Relaxed structures from a DFT study of interstitial H near the interface of Al2O3 on GaN(0001)

They can include metastable forms and reference structures, such as a clean host or a free molecule. Learned potentials proposed many of the starting structures, and made any amorphous part.

A periodic cell (Al52Ga75H5N75O79, charge +1), relaxed in r2SCAN:
286
Lattice="11.4785 0 0 -0.4415 11.47 0 -0.3313 -0.3754 23.6772" pbc="T T T"
N 0.804 10.089 0.035
N 8.77 2.461 0.131
N 2.549 3.996 0.051
N 10.977 4.785 0.139
N 7.894 5.503 0.051
N 6.973 8.558 0.148
N 6.552 0.179 0.228
N 0.348 1.688 0.193
N 4.759 6.272 0.174
N 1.7 7.063 0.247
N 3.917 9.377 0.179
N 10.062 7.835 0.293
N 9.165 10.891 0.28
Ga 5.175 1.482 0.676
Ga 2.163 2.197 0.708
Ga 7.388 3.745 0.694
Ga 2.553 10.63 0.744
Ga 10.498 3.01 0.794
Ga 4.323 4.479 0.756
Ga 1.25 5.244 0.802
Ga 9.601 6.01 0.822
Ga 6.573 6.754 0.778
Ga 3.493 7.584 0.821
Ga 0.357 8.358 0.839
Ga 5.681 9.833 0.827
Ga 10.974 11.336 0.802
Ga 8.314 0.733 0.859
Ga 8.696 9.085 0.888
N 5.189 1.446 2.656
N 2.118 2.204 2.669
N 10.51 2.974 2.735
N 7.402 3.731 2.678
N 4.313 4.491 2.708
N 1.24 5.263 2.739
N 6.538 6.788 2.732
N 2.546 10.627 2.702
N 10.958 11.375 2.74
N 8.293 0.694 2.781
N 9.622 6.017 2.763
N 3.444 7.567 2.753
N 0.362 8.331 2.768
N 8.728 9.091 2.807
N 5.654 9.858 2.76
Ga 3.437 0.938 3.344
Ga 5.644 3.217 3.337
Ga 6.511 0.187 3.37
Ga 0.359 1.696 3.366
Ga 8.731 2.484 3.38
Ga 2.555 3.976 3.366
Ga 10.953 4.752 3.394
Ga 7.846 5.502 3.369
Ga 4.768 6.276 3.359
Ga 1.681 7.045 3.396
Ga 10.065 7.806 3.396
Ga 6.96 8.57 3.409
Ga 3.875 9.36 3.374
Ga 0.801 10.113 3.402
Ga 9.182 10.884 3.403
N 6.512 0.18 5.316
N 3.421 0.934 5.299
N 0.344 1.689 5.318
N 8.733 2.468 5.331
N 5.639 3.221 5.292
N 2.538 3.98 5.32
N 10.941 4.747 5.343
N 7.843 5.513 5.317
N 4.755 6.286 5.31
N 1.662 7.038 5.34
N 10.059 7.805 5.341
N 6.96 8.585 5.349
N 3.864 9.354 5.322
N 0.782 10.102 5.342
N 9.178 10.878 5.347
Ga 4.312 4.497 5.929
Ga 11.386 -0.09 5.988
Ga 8.28 0.677 5.966
Ga 5.181 1.446 5.951
Ga 2.1 2.196 5.974
Ga 10.502 2.96 5.978
Ga 7.398 3.734 5.96
Ga 1.222 5.258 5.988
Ga 9.606 6.021 5.967
Ga 6.524 6.792 5.955
Ga 3.429 7.564 5.953
Ga 0.341 8.317 5.986
Ga 8.74 9.087 5.976
Ga 5.629 9.869 5.963
Ga 2.541 10.625 5.971
N -0.089 -0.106 7.94
N 8.274 0.663 7.919
N 5.161 1.449 7.896
N 2.083 2.193 7.933
N 10.5 2.946 7.936
N 7.393 3.733 7.91
N 4.303 4.506 7.872
N 9.593 6.014 7.915
N 6.525 6.808 7.899
N 3.416 7.567 7.902
N 0.335 8.305 7.937
N 8.751 9.082 7.923
N 5.619 9.881 7.911
N 2.522 10.622 7.918
N 1.204 5.255 7.956
Ga 8.718 2.446 8.54
Ga 5.614 3.228 8.517
Ga 2.558 3.975 8.533
Ga 4.754 6.292 8.495
Ga 6.963 8.612 8.514
Ga 3.85 9.358 8.539
Ga 6.491 0.203 8.565
Ga 3.411 0.922 8.574
Ga 0.327 1.659 8.61
Ga 10.89 4.742 8.572
Ga 7.829 5.522 8.557
Ga 1.665 7.051 8.572
Ga 10.053 7.781 8.582
Ga 0.778 10.076 8.602
Ga 9.178 10.871 8.57
N 4.759 6.309 10.423
N 6.966 8.661 10.448
N 6.448 0.257 10.521
N 3.376 0.914 10.531
N 8.709 2.446 10.48
N 5.594 3.246 10.454
N 2.578 3.971 10.491
N 10.855 4.735 10.547
N 7.794 5.525 10.52
N 10.052 7.744 10.537
N 3.834 9.371 10.482
N 9.192 10.876 10.514
N 0.309 1.622 10.601
N 1.68 7.024 10.557
N 0.786 10.01 10.565
Ga 7.363 3.713 11.046
Ga 1.202 5.211 10.988
Ga 2.086 2.201 11.143
Ga 10.447 2.919 11.124
Ga 4.342 4.553 11.088
Ga 6.492 6.863 11.063
Ga 3.469 7.584 11.084
Ga 8.753 9.101 11.081
Ga 5.612 9.92 11.057
Ga 8.256 0.659 11.171
Ga 5.094 1.525 11.195
Ga 0.321 8.232 11.247
Ga 2.515 10.604 11.201
Ga 9.517 6.011 11.267
Ga -0.535 11.256 11.274
H 8.296 0.574 12.699
O 1.094 5.014 12.822
O 6.56 7.363 12.835
O 7.263 3.356 12.872
O 3.857 7.521 12.891
O 9.048 8.946 12.911
O 5.323 9.988 12.878
O 4.64 1.998 12.992
O 1.809 2.411 12.975
O 4.703 4.765 12.959
O 10.368 3.005 13.064
O 9.01 6.114 13.133
O -0.264 10.652 13.059
O 2.541 10.846 13.098
O 0.207 7.835 13.159
Al 0.522 3.548 13.726
Al 8.121 7.657 13.65
Al 5.577 3.325 13.777
Al 5.29 8.373 13.799
Al 8.695 2.911 13.868
Al 3.998 6.091 13.92
Al 0.823 6.358 13.924
Al 4.148 10.853 13.941
Al 10.544 9.176 14.048
Al 1.086 11.124 14.275
Al 2.936 2.339 14.366
O 8.592 1.315 14.687
O -0.302 5.25 14.835
O 2.407 6.178 14.766
O 6.948 8.61 14.849
Al 9.335 5.726 14.905
O 5.496 0.47 14.995
O 0.325 0.81 15.026
O 4.246 9.403 14.976
O 4.128 3.501 15.084
O 5.061 6.856 15.069
O 9.625 7.618 15.092
O 6.653 2.97 15.225
O 8.962 4.01 15.181
O 0.69 9.633 15.234
O 9.412 10.233 15.197
Al 10.073 0.492 15.284
O 3.008 0.758 15.255
O 1.385 3.131 15.266
Al 6.992 1.169 15.564
O 7.509 5.93 15.679
Al 7.933 9.64 15.933
Al 6.485 7.313 16.122
Al 7.448 4.21 16.29
Al 0.509 2.017 16.414
Al 4.477 0.83 16.505
Al 2.419 6.477 16.508
O 7.233 11.106 16.544
Al -0.157 5.09 16.631
O 10.258 1.5 16.728
Al 4.068 9.139 16.661
Al 4.284 3.888 16.797
O 2.592 8.199 16.835
O 0.743 6.525 16.918
Al 0.966 9.057 16.873
O 9.725 5.834 16.958
Al 9.603 7.62 16.995
O 7.957 8.282 17.082
O 6.112 1.445 17.195
O 5.891 4.47 17.382
O 3.194 5.187 17.442
O 5.327 8.047 17.357
O 10.754 8.899 17.425
O 3.746 2.302 17.502
O 0.064 3.552 17.463
O 3.966 10.738 17.455
H 2.324 1.506 17.58
O 1.423 1.146 17.774
O 8.504 3.825 17.779
Al 9.552 2.452 18.002
Al 7.134 0.383 18.067
O 1.562 9.805 18.469
O 8.502 1.187 18.747
Al 9.073 5.379 18.682
O 9.693 7.236 19.008
Al 5.081 7.673 19.072
Al 10.253 9.278 19.11
Al 1.53 -0.093 19.184
Al 5.962 4.679 19.184
O 5.891 10.814 19.246
Al 3.572 2.378 19.338
Al 4.071 10.632 19.34
O -0.629 11.014 19.265
O 10.634 2.168 19.427
Al 0.325 3.499 19.367
O 2.189 3.6 19.378
O 10.732 4.971 19.391
Al 2.928 5.321 19.367
O 4.669 5.995 19.412
O 3.746 8.796 19.428
O 8.68 10.134 19.364
O 3.309 0.585 19.533
O 1.674 6.622 19.475
Al 9.87 0.49 19.667
O 7.573 5.238 19.714
Al 1.943 8.423 19.658
O 5.024 3.277 19.773
Al -0.2 6.668 19.811
O 6.504 8.11 19.94
Al 7.103 9.71 19.869
O 0.113 8.496 20.078
O 1.562 -0.296 21.124
O 0.541 3.646 21.288
O 3.085 5.118 21.284
O 3.952 10.632 21.291
O 9.374 0.639 21.408
O 6.792 2.044 21.398
O 3.42 2.269 21.41
O 10.779 6.307 21.547
O 2.04 8.643 21.473
O 8.993 3.86 21.58
O 5.857 4.809 21.591
O 7.24 9.781 21.637
Al 3.135 0.43 21.698
Al 5.373 2.979 21.658
Al 7.644 5.157 21.679
O 8.034 6.942 21.731
O 4.836 7.648 21.736
O 10.031 9.264 21.736
Al 2.24 3.647 21.847
Al 0.471 9.577 21.772
Al 8.407 2.132 21.93
Al 6.641 8.084 21.893
Al 10.625 4.523 21.95
Al 4.497 5.904 21.996
Al 3.667 9.005 22.004
Al 9.642 7.53 22.148
Al 8.774 10.485 22.142
H -0.015 1.292 22.85
H 6.269 -0.22 22.884
H 1.365 6.721 22.904
N 3.1 0.525 23.636
N 5.277 2.872 23.65

A periodic cell (Al52Ga75H5N75O79, charge +1), relaxed in r2SCAN:
286
Lattice="11.4785 0 0 -0.4415 11.47 0 -0.3313 -0.3754 23.6772" pbc="T T T"
N 7.859 5.499 0.04
N 0.795 10.087 0.041
N 8.739 2.46 0.117
N 2.525 4.004 0.059
N 10.951 4.785 0.136
N 6.538 0.173 0.233
N 0.334 1.689 0.192
N 4.749 6.265 0.182
N 6.962 8.558 0.154
N 3.905 9.363 0.193
N 1.683 7.061 0.254
N 10.041 7.837 0.302
N 9.155 10.897 0.283
Ga 5.159 1.483 0.673
Ga 2.157 2.197 0.698
Ga 7.352 3.741 0.681
Ga 4.308 4.465 0.749
Ga 2.545 10.626 0.749
Ga 10.474 3.007 0.78
Ga 1.229 5.24 0.801
Ga 9.572 6.007 0.813
Ga 6.557 6.754 0.78
Ga 3.479 7.573 0.828
Ga 0.342 8.355 0.84
Ga 5.668 9.83 0.833
Ga 10.966 11.338 0.802
Ga 8.297 0.734 0.857
Ga 8.682 9.092 0.891
N 5.183 1.442 2.662
N 2.111 2.202 2.669
N 10.499 2.971 2.727
N 7.393 3.729 2.676
N 4.305 4.487 2.71
N 1.228 5.261 2.742
N 6.531 6.788 2.737
N 2.539 10.622 2.711
N 10.952 11.374 2.742
N 8.286 0.693 2.781
N 9.609 6.015 2.759
N 3.436 7.562 2.761
N 0.353 8.329 2.772
N 8.721 9.093 2.812
N 5.648 9.855 2.767
Ga 3.43 0.936 3.34
Ga 5.638 3.214 3.333
Ga 6.506 0.186 3.369
Ga 0.353 1.697 3.359
Ga 8.723 2.485 3.375
Ga 2.547 3.975 3.36
Ga 10.941 4.749 3.387
Ga 7.838 5.498 3.366
Ga 4.762 6.271 3.357
Ga 1.671 7.042 3.395
Ga 10.056 7.804 3.393
Ga 6.955 8.569 3.41
Ga 3.869 9.357 3.375
Ga 0.794 10.111 3.402
Ga 9.177 10.886 3.402
N 6.516 0.179 5.319
N 3.422 0.931 5.302
N 0.344 1.689 5.317
N 8.734 2.466 5.331
N 5.641 3.22 5.294
N 2.538 3.979 5.32
N 10.94 4.745 5.341
N 7.845 5.511 5.318
N 4.758 6.285 5.312
N 1.661 7.037 5.342
N 10.059 7.804 5.344
N 3.866 9.352 5.327
N 0.781 10.1 5.346
N 9.18 10.878 5.349
N 6.965 8.584 5.353
Ga 5.184 1.444 5.944
Ga 4.314 4.495 5.923
Ga 3.431 7.56 5.946
Ga 11.387 -0.09 5.986
Ga 8.285 0.677 5.966
Ga 2.101 2.196 5.967
Ga 10.504 2.959 5.974
Ga 7.401 3.733 5.956
Ga 1.221 5.256 5.982
Ga 9.608 6.019 5.965
Ga 6.529 6.791 5.951
Ga 0.342 8.315 5.986
Ga 8.744 9.088 5.976
Ga 5.635 9.867 5.959
Ga 2.541 10.623 5.969
N -0.08 -0.106 7.943
N 8.288 0.662 7.924
N 5.172 1.445 7.894
N 2.092 2.193 7.931
N 10.509 2.947 7.937
N 7.406 3.733 7.912
N 4.313 4.505 7.87
N 9.603 6.014 7.919
N 6.54 6.809 7.899
N 3.425 7.564 7.898
N 0.344 8.304 7.944
N 8.765 9.087 7.93
N 5.635 9.88 7.909
N 2.528 10.617 7.921
N 1.211 5.255 7.957
Ga 8.731 2.446 8.541
Ga 5.626 3.224 8.506
Ga 2.568 3.976 8.524
Ga 4.768 6.294 8.484
Ga 6.978 8.611 8.514
Ga 3.868 9.353 8.522
Ga 6.505 0.202 8.56
Ga 3.421 0.921 8.561
Ga 0.337 1.661 8.604
Ga 10.9 4.742 8.571
Ga 7.84 5.522 8.557
Ga 1.677 7.048 8.568
Ga 10.062 7.78 8.582
Ga 0.782 10.076 8.604
Ga 9.192 10.875 8.581
N 5.614 3.241 10.444
N 4.783 6.316 10.411
N 6.472 0.259 10.52
N 3.391 0.909 10.522
N 8.73 2.447 10.485
N 2.596 3.973 10.487
N 7.812 5.524 10.528
N 10.066 7.745 10.542
N 6.993 8.662 10.451
N 3.867 9.363 10.463
N 9.221 10.885 10.537
N 0.327 1.625 10.599
N 10.872 4.735 10.553
N 1.701 7.02 10.562
N 0.794 10.011 10.581
Ga 7.379 3.711 11.04
Ga 1.22 5.206 10.991
Ga 2.104 2.202 11.128
Ga 10.469 2.92 11.125
Ga 4.366 4.558 11.058
Ga 6.514 6.866 11.067
Ga 3.494 7.584 11.076
Ga 8.777 9.107 11.088
Ga 5.638 9.921 11.052
Ga 8.275 0.664 11.184
Ga 5.111 1.521 11.177
Ga 0.338 8.223 11.239
Ga 2.548 10.587 11.157
Ga 9.535 6.011 11.271
Ga -0.502 11.272 11.299
H 8.312 0.598 12.717
O 1.092 5.006 12.83
O 6.602 7.372 12.84
O 7.281 3.345 12.868
O 4.771 4.79 12.911
O 3.905 7.534 12.882
O 9.091 8.98 12.928
O 5.379 10.006 12.875
O 4.649 1.988 12.979
O 1.815 2.396 12.96
O 2.621 10.733 13.044
O 10.4 2.98 13.087
O 9.067 6.138 13.149
O -0.199 10.751 13.145
O 0.234 7.856 13.159
Al 5.582 3.336 13.748
Al 8.16 7.675 13.659
Al 0.541 3.542 13.751
Al 5.326 8.394 13.794
Al 8.721 2.944 13.864
Al 4.051 6.09 13.893
Al 0.851 6.371 13.918
Al 4.203 10.882 13.936
Al 10.57 9.19 14.074
Al 2.961 2.3 14.331
Al 1.27 10.986 14.254
O 8.619 1.374 14.736
O 2.449 6.181 14.726
O 6.974 8.632 14.844
O -0.241 5.262 14.877
Al 9.375 5.755 14.933
O 5.537 0.505 14.996
O 4.096 3.563 14.988
O 4.304 9.433 14.979
O 3.065 0.651 15.124
O 5.081 6.859 15.075
O 9.64 7.664 15.108
O 1.357 2.941 15.247
O 6.625 3.015 15.229
O 8.949 4.055 15.163
O 9.447 10.296 15.225
O 0.736 9.543 15.259
Al 10.033 0.557 15.431
O 0.472 0.5 15.492
Al 7.003 1.228 15.586
O 7.549 5.985 15.694
Al 7.955 9.661 15.921
H 0.063 11.163 16.045
Al 6.499 7.344 16.134
Al 7.436 4.264 16.277
Al 4.497 0.843 16.503
Al 2.522 6.526 16.453
O 7.294 11.145 16.53
O 10.347 1.713 16.724
Al 0.694 2.126 16.721
Al 4.309 3.938 16.713
Al -0.08 5.243 16.675
Al 4.127 9.193 16.672
O 0.787 6.775 16.782
O 2.707 8.211 16.84
Al 0.971 8.812 16.889
O 9.773 5.878 16.969
Al 9.574 7.655 17.04
O 7.947 8.328 17.091
O 6.149 1.454 17.206
O 3.788 2.343 17.291
O 5.888 4.523 17.354
O 3.172 5.192 17.387
O 5.363 8.08 17.366
O 10.728 8.935 17.43
O 0.264 3.749 17.504
O 4.005 10.774 17.468
O 8.493 3.88 17.757
Al 9.47 2.485 18.027
Al 7.134 0.359 18.066
O 1.5 1.403 18.147
O 1.535 9.785 18.441
O 8.508 1.17 18.714
Al 9.05 5.402 18.711
Al 3.336 2.317 19.017
O 9.669 7.245 19.016
Al 5.076 7.684 19.074
Al 10.277 9.335 19.12
Al 1.557 -0.058 19.178
Al 5.884 4.644 19.188
O 5.921 10.793 19.251
O -0.624 11.054 19.269
O 10.56 2.253 19.417
Al 0.33 3.523 19.385
O 2.171 3.673 19.412
O 10.698 4.994 19.429
Al 2.917 5.335 19.383
O 4.632 6.012 19.383
O 1.64 6.642 19.426
O 3.75 8.816 19.435
O 8.69 10.148 19.366
Al 4.108 10.647 19.384
O 3.398 0.578 19.586
Al 9.88 0.531 19.678
O 4.838 3.258 19.669
O 7.522 5.221 19.703
Al 1.942 8.447 19.662
Al -0.225 6.689 19.851
O 6.504 8.097 19.945
Al 7.128 9.685 19.873
O 0.101 8.511 20.091
O 1.585 -0.304 21.119
O 6.743 2.083 21.335
O 0.519 3.642 21.3
O 3.039 5.164 21.305
O 3.981 10.618 21.333
O 9.343 0.656 21.402
O 3.405 2.278 21.525
O 5.796 4.777 21.53
O 2.038 8.633 21.477
Al 5.252 2.937 21.565
O 8.959 3.865 21.577
O 10.768 6.322 21.573
O 7.245 9.769 21.639
Al 3.158 0.448 21.685
Al 7.593 5.139 21.66
O 8.017 6.926 21.73
O 4.83 7.639 21.741
O 10.023 9.273 21.746
Al 2.233 3.648 21.838
Al 0.476 9.585 21.78
Al 8.348 2.144 21.916
Al 10.598 4.523 21.944
Al 6.63 8.077 21.899
Al 4.475 5.899 22.007
Al 3.663 8.997 22.02
Al 8.767 10.496 22.143
Al 9.617 7.538 22.159
H -0.024 1.294 22.848
H 6.245 -0.235 22.889
H 1.355 6.715 22.912
N 3.089 0.51 23.648
N 5.26 2.864 23.642

A periodic cell (Al52Ga75H5N75O79, charge -1), relaxed in r2SCAN:
286
Lattice="11.4785 0 0 -0.4415 11.47 0 -0.3313 -0.3754 23.6772" pbc="T T T"
N 7.886 5.496 0.047
N 0.806 10.092 0.049
N 8.759 2.455 0.113
N 2.548 4.007 0.079
N 10.98 4.777 0.074
N 6.556 0.174 0.235
N 0.356 1.685 0.189
N 4.775 6.267 0.187
N 1.706 7.064 0.249
N 6.989 8.55 0.155
N 3.927 9.368 0.192
N 10.074 7.824 0.279
N 9.167 10.884 0.289
Ga 5.18 1.487 0.679
Ga 2.175 2.2 0.698
Ga 10.498 3.014 0.748
Ga 7.376 3.738 0.672
Ga 2.563 10.631 0.739
Ga 8.318 0.732 0.85
Ga 4.329 4.471 0.753
Ga 1.235 5.242 0.778
Ga 9.612 5.991 0.777
Ga 6.583 6.748 0.776
Ga 3.502 7.576 0.816
Ga 0.363 8.357 0.828
Ga 5.692 9.825 0.821
Ga 10.979 11.339 0.794
Ga 8.712 9.072 0.878
N 5.202 1.445 2.671
N 2.127 2.205 2.674
N 10.519 2.976 2.711
N 7.412 3.73 2.678
N 4.322 4.492 2.719
N 1.241 5.266 2.731
N 9.633 6.013 2.74
N 6.549 6.789 2.738
N 2.556 10.626 2.709
N 10.968 11.378 2.741
N 8.303 0.693 2.78
N 3.453 7.566 2.757
N 0.371 8.332 2.767
N 8.742 9.089 2.806
N 5.666 9.857 2.762
Ga 3.446 0.94 3.341
Ga 5.656 3.219 3.334
Ga 6.523 0.187 3.367
Ga 0.367 1.702 3.353
Ga 8.745 2.488 3.364
Ga 2.56 3.981 3.354
Ga 10.959 4.75 3.379
Ga 7.862 5.5 3.354
Ga 4.779 6.276 3.356
Ga 1.688 7.043 3.386
Ga 10.076 7.799 3.382
Ga 6.974 8.57 3.402
Ga 3.885 9.36 3.368
Ga 0.81 10.115 3.397
Ga 9.194 10.884 3.394
N 6.527 0.184 5.319
N 3.434 0.94 5.303
N 0.357 1.696 5.315
N 8.752 2.472 5.324
N 5.654 3.227 5.297
N 2.549 3.986 5.317
N 10.955 4.749 5.336
N 7.862 5.518 5.31
N 4.77 6.292 5.312
N 1.675 7.042 5.338
N 10.074 7.806 5.335
N 6.977 8.59 5.347
N 3.877 9.359 5.322
N 0.795 10.107 5.344
N 9.195 10.882 5.344
Ga 4.323 4.502 5.926
Ga 6.542 6.795 5.948
Ga -0.078 -0.081 5.99
Ga 8.298 0.684 5.959
Ga 5.196 1.45 5.951
Ga 2.114 2.204 5.973
Ga 10.52 2.965 5.979
Ga 7.418 3.74 5.95
Ga 1.235 5.261 5.987
Ga 9.623 6.023 5.964
Ga 3.442 7.569 5.95
Ga 0.355 8.321 5.982
Ga 8.757 9.091 5.969
Ga 5.644 9.871 5.96
Ga 2.556 10.632 5.973
N -0.069 -0.091 7.946
N 8.296 0.673 7.912
N 5.179 1.454 7.899
N 2.102 2.204 7.934
N 10.524 2.956 7.941
N 7.42 3.743 7.9
N 4.316 4.515 7.87
N 9.615 6.021 7.914
N 6.547 6.815 7.894
N 3.431 7.577 7.899
N 0.353 8.313 7.935
N 8.77 9.091 7.918
N 5.636 9.884 7.908
N 2.541 10.634 7.921
N 1.222 5.261 7.958
Ga 8.742 2.456 8.541
Ga 5.639 3.241 8.505
Ga 4.773 6.303 8.491
Ga 6.983 8.618 8.515
Ga 3.867 9.366 8.545
Ga 6.515 0.206 8.559
Ga 3.425 0.937 8.589
Ga 0.355 1.675 8.632
Ga 2.575 3.981 8.55
Ga 10.911 4.753 8.586
Ga 7.85 5.531 8.558
Ga 1.682 7.056 8.576
Ga 10.07 7.79 8.583
Ga 0.797 10.085 8.606
Ga 9.196 10.881 8.571
N 5.631 3.267 10.427
N 4.781 6.326 10.412
N 6.989 8.67 10.444
N 6.486 0.253 10.508
N 3.397 0.936 10.543
N 8.739 2.459 10.477
N 2.6 3.981 10.511
N 7.82 5.539 10.518
N 10.068 7.757 10.531
N 3.851 9.379 10.486
N 9.209 10.889 10.513
N 0.348 1.647 10.626
N 10.879 4.752 10.561
N 1.698 7.031 10.555
N 0.805 10.024 10.562
Ga 1.226 5.222 11.024
Ga 10.473 2.936 11.149
Ga 7.392 3.728 11.053
Ga 4.374 4.566 11.083
Ga 6.513 6.872 11.069
Ga 3.486 7.588 11.095
Ga 8.774 9.112 11.096
Ga 5.632 9.922 11.065
Ga 8.282 0.675 11.175
Ga 5.148 1.534 11.171
Ga 2.124 2.224 11.229
Ga 0.337 8.244 11.245
Ga 2.533 10.622 11.211
Ga 9.537 6.028 11.288
Ga -0.517 11.278 11.275
H 8.327 0.634 12.71
O 6.584 7.382 12.83
O 4.793 1.975 12.926
O 7.303 3.39 12.874
O 4.733 4.798 12.928
O 1.116 5.036 12.857
O 3.856 7.496 12.898
O 9.067 8.954 12.919
O 5.331 9.974 12.88
O -0.277 10.712 13.041
O 1.821 2.487 13.066
O 10.37 3.022 13.074
O 9.028 6.125 13.141
O 0.203 7.838 13.125
O 2.544 10.865 13.097
Al 5.579 3.336 13.748
Al 8.14 7.667 13.671
Al 0.476 3.598 13.822
Al 5.292 8.351 13.814
Al 8.704 2.901 13.885
Al 0.813 6.393 13.943
Al 4.153 10.849 13.935
Al 3.968 6.067 13.96
Al 10.577 9.199 14.073
Al 1.063 11.177 14.277
Al 2.79 2.45 14.573
O 8.609 1.338 14.773
O -0.303 5.227 14.823
O 2.372 6.269 14.821
Al 9.325 5.734 14.941
O 6.961 8.604 14.86
O 5.458 0.475 15
O 0.312 0.889 15.027
O 4.082 3.639 15.014
O 4.232 9.39 14.97
O 5.079 6.851 15.051
O 9.668 7.614 15.107
O 0.641 9.631 15.135
O 2.962 0.805 15.25
O 6.619 2.975 15.219
O 8.965 4.003 15.186
O 9.406 10.236 15.202
Al 10.094 0.487 15.359
O 1.32 3.166 15.419
Al 6.96 1.163 15.584
O 7.506 5.925 15.635
Al 7.948 9.623 15.963
Al 6.494 7.305 16.13
Al 7.441 4.208 16.289
Al 4.425 0.856 16.504
O 7.18 11.068 16.539
Al -0.194 4.958 16.621
Al 2.309 6.583 16.584
Al 0.599 1.847 16.671
Al 4.29 4.009 16.75
Al 4.004 9.141 16.66
O 10.322 1.259 16.92
O 9.703 5.789 16.935
O 2.441 8.336 16.871
Al 0.947 9.584 16.93
H 1.303 -0.224 16.989
Al 9.686 7.599 17.045
O 0.701 6.322 17.075
O 7.995 8.242 17.083
O 6.078 1.432 17.195
O 3.738 2.401 17.312
O 5.295 8.048 17.339
O 5.902 4.52 17.366
O 3.252 5.324 17.421
O 3.92 10.748 17.438
O -0.17 3.432 17.474
O 10.811 8.937 17.469
O 8.471 3.776 17.763
Al 9.551 2.42 18.011
Al 7.072 0.349 18.065
O 1.362 1.662 18.464
O 8.43 1.15 18.739
Al 9.094 5.306 18.689
O 1.661 9.913 18.732
Al 3.313 2.378 19.043
O 9.73 7.165 18.974
Al 5.096 7.668 19.063
Al 10.286 9.309 19.144
Al 5.92 4.63 19.189
O 5.844 10.762 19.234
Al 1.505 0.039 19.289
Al 0.381 3.269 19.325
Al 3.991 10.619 19.334
O 2.185 3.778 19.369
Al 2.95 5.381 19.384
O 8.669 10.099 19.364
O -0.644 11.022 19.383
O 10.743 4.876 19.469
O 4.69 6.003 19.451
O 1.705 6.663 19.507
O 3.771 8.761 19.47
O 3.396 0.644 19.603
O 10.445 2.189 19.55
Al 9.807 0.483 19.674
O 4.858 3.266 19.689
O 7.559 5.188 19.706
Al 1.942 8.441 19.707
Al -0.162 6.616 19.771
O 6.523 8.084 19.936
Al 7.084 9.699 19.866
O 0.097 8.473 20.111
O 1.564 -0.226 21.213
O 0.567 3.51 21.305
O 3.063 5.161 21.341
O 3.951 10.622 21.322
O 9.293 0.606 21.42
O 6.735 2.059 21.372
O 3.428 2.302 21.55
O 10.808 6.286 21.533
O 2.032 8.656 21.52
Al 5.263 2.943 21.563
O 8.962 3.841 21.584
O 5.832 4.769 21.563
Al 7.626 5.125 21.647
O 7.223 9.761 21.641
Al 3.173 0.472 21.688
O 8.046 6.914 21.727
Al 10.639 4.474 21.817
O 4.854 7.643 21.768
O 10.024 9.259 21.759
Al 0.475 9.609 21.773
Al 8.358 2.121 21.894
Al 2.251 3.653 21.857
Al 6.653 8.06 21.885
Al 4.507 5.897 21.999
Al 3.675 9.002 22.006
Al 9.669 7.504 22.122
Al 8.756 10.463 22.146
H 0.018 1.288 22.844
H 6.26 -0.224 22.891
H 1.373 6.723 22.906
N 3.116 0.52 23.664
N 5.278 2.867 23.664
